Relaxed structures from a DFT study of the asymmetric 67° grain boundary (1 -2 0)/(-1 -4 2) in MnP-type RhSi

They can include metastable forms and reference structures, such as a clean host or a free molecule. Learned potentials proposed many of the starting structures, and made any amorphous part.

A form of the boundary (170 Rh and 170 Si atoms), relaxed in r2SCAN:
340
Lattice="12.7749 0 0.0058 6.3697 11.4965 0.0033 3.6183 0.0939 32.1181" pbc="T T T"
Rh 5.081 2.894 0.02
Rh 11.479 2.88 0.048
Si 2.814 3.864 0.301
Si 9.209 3.866 0.3
Si 6.018 10.291 0.459
Si 12.398 10.289 0.469
Rh 10.873 5.548 0.744
Rh 8.274 11.296 0.703
Rh 14.648 11.28 0.736
Rh 4.477 5.546 0.79
Si 6.733 6.506 1.03
Si 13.158 6.512 1.02
Si 3.57 1.486 1.245
Si 9.927 1.475 1.225
Rh 14.083 2.45 1.549
Rh 7.669 2.462 1.504
Rh 5.081 8.209 1.485
Rh 11.465 8.206 1.476
Si 9.188 9.177 1.746
Si 15.6 9.169 1.751
Si 12.412 4.151 1.975
Si 5.989 4.165 2.05
Rh 10.848 10.873 2.234
Rh 17.265 10.881 2.223
Rh 8.261 5.115 2.279
Rh 14.698 5.116 2.291
Si 6.735 0.366 2.482
Si 13.167 0.359 2.507
Si 9.896 6.799 2.677
Si 16.363 6.813 2.793
Rh 11.483 2.042 2.98
Rh 5.107 2.06 3.031
Rh 7.65 7.772 2.972
Rh 14.066 7.778 2.996
Si 9.228 3.039 3.239
Si 2.88 3.045 3.281
Si 6.056 9.464 3.386
Si 12.392 9.462 3.436
Rh 8.273 10.432 3.7
Rh 14.656 10.455 3.674
Rh 10.887 4.702 3.758
Rh 4.533 4.728 3.893
Si 13.11 5.7 3.978
Si 6.758 5.706 4.115
Si 3.578 0.615 4.191
Si 9.934 0.665 4.196
Rh 7.69 1.615 4.443
Rh 11.402 7.367 4.396
Rh 14.126 1.601 4.496
Rh 5.079 7.387 4.617
Si 9.128 8.273 4.79
Si 15.556 8.428 4.78
Si 12.399 3.252 4.908
Rh 17.261 10.141 5.003
Si 6.067 3.318 5.09
Rh 8.354 4.257 5.244
Rh 14.709 4.277 5.182
Rh 10.808 9.988 5.215
Si 13.105 11.059 5.385
Si 6.832 11.027 5.543
Si 10.018 5.949 5.846
Rh 13.998 6.913 5.82
Rh 5.104 1.253 5.866
Rh 11.539 1.182 5.991
Si 16.331 5.96 6.085
Si 9.255 2.14 6.164
Rh 7.683 6.872 6.181
Si 2.915 2.317 6.258
Si 12.33 8.431 6.318
Si 6.073 8.714 6.278
Rh 10.886 3.817 6.807
Si 13.027 4.796 6.788
Rh 4.658 3.944 6.902
Rh 8.251 9.533 6.898
Rh 16.524 8.556 7.074
Si 9.924 11.226 7.068
Si 7.114 4.485 7.196
Si 16.926 10.948 7.304
Rh 1.342 0.816 7.39
Si 13.274 10.448 7.622
Rh 11.547 6.397 7.757
Si 9.177 7.554 7.854
Si 12.469 2.389 8.009
Rh 14.678 3.694 7.999
Rh 11.01 9.15 8.056
Rh 13.792 8.182 8.319
Si 8.967 1.604 8.407
Rh 3.917 1.693 8.443
Si 5.267 7.579 8.463
Rh 16.026 6.232 8.56
Rh 6.658 1.048 8.728
Si 13.704 5.768 8.912
Si 10.094 4.955 9.045
Rh 6.041 5.511 8.96
Rh 15.212 10.699 8.957
Si 7.484 10.471 9.055
Si 11.145 11.175 9.194
Si 5.594 3.168 9.25
Rh 17.873 9.906 9.304
Rh 8.022 3.628 9.366
Rh 7.323 8.088 9.482
Rh 10.725 2.794 9.645
Si 15.829 8.418 9.595
Si 14.787 2.298 9.843
Si 12.202 7.821 9.963
Rh 12.833 0.918 10.083
Rh 9.904 7.235 10.062
Si 10.489 0.422 10.26
Si 7.948 5.83 10.354
Rh 2.729 0.128 10.522
Si 4.264 5.102 10.518
Rh 11.971 5.4 10.595
Si 13.273 11.201 10.627
Rh 14.692 4.573 10.75
Si 8.788 9.227 11.048
Rh 11.189 9.781 11.043
Si 12.676 3.129 11.124
Rh 4.038 2.759 11.206
Rh 13.94 8.974 11.168
Si 18.09 8.53 11.278
Si 9.055 2.444 11.381
Rh 6.723 1.91 11.548
Rh 16.045 7.133 11.617
Rh 5.975 6.317 11.803
Si 13.681 6.603 11.825
Rh 8.863 0.063 12.002
Si 4.722 0.544 11.965
Si 10.024 5.873 12.062
Rh 17.901 10.719 12.224
Si 20.23 11.255 12.158
Rh 8.043 4.484 12.373
Si 5.698 3.948 12.488
Rh 10.729 3.637 12.629
Si 15.921 9.314 12.645
Si 14.839 3.202 12.745
Si 12.264 8.597 12.909
Rh 7.204 8.906 12.854
Rh 9.9 8.057 13.04
Rh 12.827 1.81 13.146
Si 10.479 1.27 13.309
Rh 2.759 0.994 13.409
Si 7.902 6.662 13.41
Si 6.888 0.559 13.512
Rh 12.021 6.236 13.537
Si 17.094 5.969 13.568
Rh 14.736 5.406 13.702
Rh 11.231 10.648 13.916
Si 12.718 4.004 14.143
Rh 13.941 9.817 14.107
Si 8.879 10.107 14.085
Rh 4.061 3.585 14.188
Si 18.025 9.406 14.271
Si 9.094 3.296 14.355
Rh 6.746 2.751 14.466
Rh 16.036 7.992 14.643
Si 13.694 7.436 14.799
Si 4.752 1.366 14.885
Rh 5.941 7.157 14.865
Rh 8.842 0.918 15.033
Si 10.034 6.723 15.02
Si 13.867 0.63 15.106
Rh 11.534 0.092 15.266
Rh 8.029 5.323 15.402
Si 5.674 4.782 15.527
Rh 10.74 4.502 15.632
Si 14.874 4.081 15.72
Si 15.9 10.169 15.654
Si 12.291 9.458 15.841
Rh 7.221 9.756 15.823
Rh 9.929 8.915 15.996
Rh 12.833 2.676 16.131
Rh 15.542 1.835 16.305
Si 10.472 2.133 16.286
Si 7.889 7.509 16.407
Si 6.863 1.421 16.474
Rh 12.023 7.088 16.495
Si 17.089 6.808 16.6
Rh 14.734 6.267 16.725
Rh 11.229 11.498 16.861
Si 8.896 10.961 17.021
Si 12.729 4.867 17.107
Rh 13.921 10.673 17.095
Si 18.011 10.225 17.242
Si 9.069 4.154 17.328
Rh 16.822 4.433 17.262
Rh 6.727 3.599 17.484
Rh 16.017 8.839 17.661
Si 13.668 8.294 17.772
Si 4.738 2.185 17.856
Rh 18.702 8.005 17.939
Si 13.884 1.483 18.042
Rh 8.822 1.773 18.02
Si 10.045 7.587 17.984
Rh 11.532 0.942 18.211
Rh 8.027 6.184 18.425
Rh 10.742 5.355 18.59
Si 5.669 5.622 18.56
Si 15.875 11.032 18.615
Si 14.861 4.928 18.717
Rh 20.004 10.596 18.718
Si 12.284 10.32 18.819
Rh 9.936 9.78 18.981
Rh 12.863 3.533 19.087
Si 10.499 2.993 19.219
Rh 15.559 2.684 19.273
Si 7.924 8.389 19.383
Si 6.842 2.277 19.482
Rh 12.034 7.954 19.498
Si 17.065 7.643 19.639
Rh 14.72 7.106 19.754
Rh 4.862 0.872 19.904
Si 2.533 0.335 19.969
Si 12.739 5.717 20.065
Rh 13.9 11.527 20.126
Si 18.041 11.046 20.162
Si 9.082 4.987 20.303
Rh 16.787 5.273 20.325
Rh 6.718 4.457 20.51
Rh 16.04 9.681 20.579
Si 13.707 9.147 20.746
Si 4.673 3.061 20.849
Rh 18.725 8.831 20.921
Rh 8.823 2.617 20.959
Si 10.087 8.461 21.003
Rh 11.574 1.809 21.084
Si 13.975 2.364 21.079
Rh 8.071 7.018 21.378
Si 9.489 0.389 21.501
Rh 10.792 6.191 21.532
Si 18.499 6.489 21.61
Rh 20.034 11.462 21.605
Si 14.815 5.761 21.773
Si 12.274 11.168 21.867
Rh 9.93 10.672 22.045
Rh 12.859 4.355 22.065
Si 10.561 3.769 22.164
Si 7.976 9.292 22.284
Si 6.933 3.173 22.533
Rh 12.038 8.796 22.483
Rh 15.44 3.502 22.645
Rh 4.89 1.684 22.823
Rh 14.741 7.962 22.761
Si 11.618 0.415 22.933
Si 17.168 8.423 22.877
Si 15.279 1.119 23.072
Si 12.669 6.635 23.082
Rh 7.551 0.891 23.17
Si 9.058 5.822 23.215
Rh 16.722 6.079 23.168
Rh 16.105 10.542 23.4
Rh 6.737 5.358 23.567
Si 17.496 4.011 23.664
Rh 18.846 9.898 23.684
Si 13.796 9.987 23.72
Rh 8.971 3.408 23.809
Rh 11.753 2.441 24.071
Rh 8.085 7.896 24.128
Si 10.294 9.201 24.118
Si 13.586 4.036 24.273
Rh 11.216 5.193 24.37
Si 9.489 1.143 24.505
Rh 21.421 10.774 24.738
Si 5.837 0.642 24.823
Si 15.648 7.106 24.931
Si 12.839 0.365 25.059
Rh 6.239 3.034 25.053
Rh 14.511 2.058 25.229
Rh 18.105 7.646 25.225
Si 9.736 6.794 25.339
Rh 11.877 7.773 25.321
Si 16.69 2.876 25.849
Si 10.433 3.159 25.809
Rh 15.08 4.719 25.947
Si 19.848 9.273 25.869
Si 6.432 5.63 26.042
Si 13.508 9.45 25.963
Rh 11.224 10.408 26.137
Rh 8.765 4.677 26.308
Si 12.745 5.641 26.281
Rh 17.658 10.337 26.262
Si 15.931 0.563 26.584
Si 9.658 0.531 26.743
Rh 11.955 1.603 26.913
Rh 8.054 7.314 26.946
Rh 14.409 7.334 26.883
Si 16.696 8.272 27.037
Rh 5.502 1.449 27.124
Si 10.364 8.338 27.22
Si 7.207 3.162 27.347
Si 13.635 3.317 27.337
Rh 17.684 4.203 27.51
Rh 8.636 9.989 27.631
Rh 11.36 4.224 27.732
Rh 15.073 9.975 27.684
Si 12.829 10.926 27.931
Si 19.185 10.975 27.937
Si 16.005 5.884 28.012
Si 9.653 5.89 28.15
Rh 18.23 6.863 28.235
Rh 14.489 1.158 28.427
Rh 11.876 6.888 28.37
Rh 8.107 1.136 28.454
Si 10.371 2.129 28.691
Si 16.707 2.126 28.741
Si 19.882 8.545 28.846
Si 13.534 8.551 28.888
Rh 8.697 3.813 29.131
Rh 11.279 9.548 29.148
Rh 17.656 9.531 29.096
Rh 15.113 3.819 29.155
Si 6.4 4.777 29.335
Si 12.867 4.791 29.45
Si 9.596 11.231 29.62
Si 16.028 11.224 29.645
Rh 8.065 6.475 29.836
Rh 14.502 6.476 29.848
Rh 5.498 0.709 29.904
Rh 11.915 0.717 29.894
Si 16.774 7.425 30.077
Si 10.351 7.44 30.152
Si 7.163 2.422 30.376
Si 13.575 2.413 30.381
Rh 17.682 3.382 30.643
Rh 8.68 9.141 30.578
Rh 15.093 9.128 30.623
Rh 11.298 3.384 30.651
Si 12.836 10.115 30.903
Si 19.193 10.104 30.882
Si 9.605 5.078 31.108
Si 16.03 5.084 31.097
Rh 18.286 6.044 31.337
Rh 8.115 0.31 31.391
Rh 14.489 0.294 31.424
Rh 11.89 6.043 31.383
Si 10.364 1.301 31.658
Si 16.745 1.299 31.668
Si 13.554 7.724 31.827
Si 19.948 7.726 31.826
Rh 11.284 8.71 32.079
Rh 17.682 8.697 32.107
